Relaxed structures: P63/mmc C(0001) on P-3m1 CaO2H2(0001)

9 cells of C(0001) on 4 of CaO2H2(0001), with [1-210] along [11-20]; the film is strained by −3.0% and −3.0% in the plane and −0.7% along its normal. The learned potential PET-MAD placed the film on the substrate, for up to three pairs of terminations. DFT then relaxed up to 6 Å on each side of the interface, with the rest of the substrate held and the rest of the film rigid, and the same atoms of each slab alone.

The interface (C72Ca16H32O32), relaxed in r2SCAN+rVV10:
152
Lattice="7.1452 0 0 -3.5726 6.1879 0 0 0 44.8" pbc="T T F"
H 1.794 1.021 6.792
H 5.367 1.021 6.792
H 0.008 4.114 6.792
H 3.581 4.114 6.792
O 1.79 1.023 7.75
O 5.363 1.023 7.75
O 0.004 4.117 7.75
O 3.577 4.117 7.75
Ca -1.781 3.085 8.883
Ca 1.792 3.085 8.883
Ca -3.567 6.179 8.883
Ca 0.005 6.179 8.883
O 0.005 2.055 10.033
O 3.578 2.055 10.033
O -1.781 5.149 10.033
O 1.792 5.149 10.033
H 0 2.052 10.994
H 3.573 2.052 10.994
H -1.786 5.146 10.994
H 1.786 5.146 10.994
H 1.784 1.031 11.574
H 5.357 1.031 11.574
H -0.002 4.125 11.574
H 3.571 4.125 11.574
O 1.786 1.031 12.536
O 5.359 1.031 12.536
O 0 4.125 12.536
O 3.573 4.125 12.536
Ca 0 0 13.685
Ca 3.573 0 13.685
Ca -1.786 3.094 13.685
Ca 1.786 3.094 13.685
O 0 2.063 14.834
O 3.573 2.063 14.834
O -1.786 5.157 14.834
O 1.786 5.157 14.834
H 0 2.063 15.801
H 3.573 2.063 15.801
H -1.786 5.157 15.801
H 1.786 5.157 15.801
H 1.786 1.031 16.298
H 5.359 1.031 16.298
H 0 4.125 16.298
H 3.573 4.125 16.298
O 1.786 1.031 17.265
O 5.359 1.031 17.265
O 0 4.125 17.265
O 3.573 4.125 17.265
Ca 0 0 18.414
Ca 3.573 0 18.414
Ca -1.786 3.094 18.414
Ca 1.786 3.094 18.414
O 0 2.063 19.563
O 3.573 2.063 19.563
O -1.786 5.157 19.563
O 1.786 5.157 19.563
H 0 2.065 20.528
H 3.573 2.065 20.527
H -1.787 5.159 20.527
H 1.787 5.159 20.527
H 1.784 1.035 21.081
H 5.359 1.036 21.081
H -0.002 4.128 21.08
H 3.572 4.128 21.082
O 1.785 1.037 22.045
O 5.359 1.037 22.046
O -0.001 4.13 22.045
O 3.572 4.131 22.047
Ca -0.001 0.005 23.193
Ca 3.572 0.005 23.188
Ca -1.787 3.1 23.194
Ca 1.785 3.1 23.193
O -0.001 2.068 24.328
O 3.572 2.067 24.326
O -1.786 5.163 24.327
O 1.785 5.162 24.327
H -0.002 2.067 25.285
H 3.569 2.055 25.282
H -1.78 5.168 25.284
H 1.775 5.167 25.284
C 1.212 1.078 27.667
C 3.592 1.073 27.66
C 5.974 1.077 27.667
C 0.02 1.765 27.672
C 2.404 1.765 27.659
C 4.783 1.762 27.662
C 0.017 3.14 27.664
C 2.4 3.139 27.658
C 4.781 3.137 27.658
C -1.174 3.827 27.66
C 1.209 3.825 27.664
C 3.591 3.828 27.653
C -1.172 5.202 27.669
C 1.211 5.2 27.669
C 3.592 5.202 27.659
C -2.363 5.891 27.667
C 0.02 5.887 27.668
C 2.401 5.89 27.664
C 0.021 0.418 30.999
C 2.403 0.417 30.998
C 4.785 0.418 31.002
C 0.021 1.793 30.997
C 2.403 1.791 31.002
C 4.785 1.792 31
C -1.17 2.482 30.999
C 1.213 2.481 31.002
C 3.593 2.48 30.998
C -1.169 3.857 31.003
C 1.212 3.855 30.999
C 3.594 3.855 30.995
C -2.361 4.544 31.001
C 0.022 4.543 30.999
C 2.402 4.543 31
C -2.36 5.918 31
C 0.022 5.917 30.997
C 2.403 5.918 31.003
C 1.249 1.077 34.323
C 3.63 1.077 34.323
C 6.012 1.077 34.323
C 0.058 1.765 34.323
C 2.439 1.765 34.323
C 4.821 1.765 34.323
C 0.058 3.14 34.323
C 2.439 3.14 34.323
C 4.821 3.14 34.323
C -1.133 3.828 34.323
C 1.249 3.828 34.323
C 3.63 3.828 34.323
C -1.133 5.203 34.323
C 1.249 5.203 34.323
C 3.63 5.203 34.323
C -2.324 5.891 34.323
C 0.058 5.891 34.323
C 2.439 5.891 34.323
C 0.056 0.371 37.844
C 2.437 0.371 37.844
C 4.819 0.371 37.844
C 0.056 1.746 37.845
C 2.437 1.746 37.845
C 4.819 1.746 37.845
C -1.135 2.434 37.844
C 1.246 2.434 37.844
C 3.628 2.434 37.844
C -1.135 3.809 37.845
C 1.247 3.809 37.845
C 3.628 3.809 37.845
C -2.326 4.496 37.844
C 0.055 4.496 37.844
C 2.437 4.496 37.844
C -2.326 5.871 37.845
C 0.056 5.871 37.845
C 2.437 5.871 37.845

The strained slab of P63/mmc C(0001) alone (C72), relaxed in r2SCAN+rVV10:
72
Lattice="7.1452 0 0 -3.5726 6.1879 0 0 0 24" pbc="T T F"
C 1.196 1.093 6.852
C 3.578 1.093 6.852
C 5.96 1.093 6.852
C 0.006 1.781 6.852
C 2.387 1.781 6.852
C 4.769 1.781 6.852
C 0.006 3.156 6.852
C 2.387 3.156 6.852
C 4.769 3.156 6.852
C -1.185 3.844 6.852
C 1.196 3.844 6.852
C 3.578 3.844 6.852
C -1.185 5.219 6.852
C 1.196 5.219 6.852
C 3.578 5.219 6.852
C -2.376 5.906 6.852
C 0.006 5.906 6.852
C 2.387 5.906 6.853
C 0.028 0.427 10.287
C 2.41 0.427 10.287
C 4.791 0.427 10.287
C 0.028 1.802 10.287
C 2.41 1.802 10.287
C 4.791 1.802 10.287
C -1.163 2.49 10.287
C 1.219 2.489 10.287
C 3.6 2.49 10.287
C -1.163 3.865 10.287
C 1.219 3.865 10.287
C 3.6 3.864 10.287
C -2.354 4.552 10.287
C 0.028 4.553 10.287
C 2.409 4.552 10.287
C -2.354 5.927 10.287
C 0.028 5.927 10.287
C 2.409 5.928 10.287
C 1.263 1.125 13.736
C 3.645 1.125 13.736
C 6.026 1.125 13.736
C 0.072 1.813 13.736
C 2.454 1.813 13.736
C 4.835 1.813 13.736
C 0.072 3.188 13.736
C 2.454 3.188 13.736
C 4.835 3.188 13.736
C -1.119 3.876 13.736
C 1.263 3.876 13.736
C 3.645 3.876 13.736
C -1.119 5.25 13.736
C 1.263 5.25 13.736
C 3.645 5.25 13.736
C -2.31 5.938 13.736
C 0.072 5.938 13.736
C 2.454 5.938 13.736
C 0.07 0.419 17.257
C 2.452 0.419 17.257
C 4.833 0.419 17.257
C 0.07 1.794 17.258
C 2.452 1.794 17.258
C 4.834 1.794 17.258
C -1.121 2.481 17.257
C 1.261 2.481 17.257
C 3.643 2.481 17.257
C -1.121 3.856 17.258
C 1.261 3.856 17.258
C 3.643 3.856 17.258
C -2.312 4.544 17.257
C 0.07 4.544 17.257
C 2.452 4.544 17.257
C -2.312 5.919 17.258
C 0.07 5.919 17.258
C 2.452 5.919 17.258
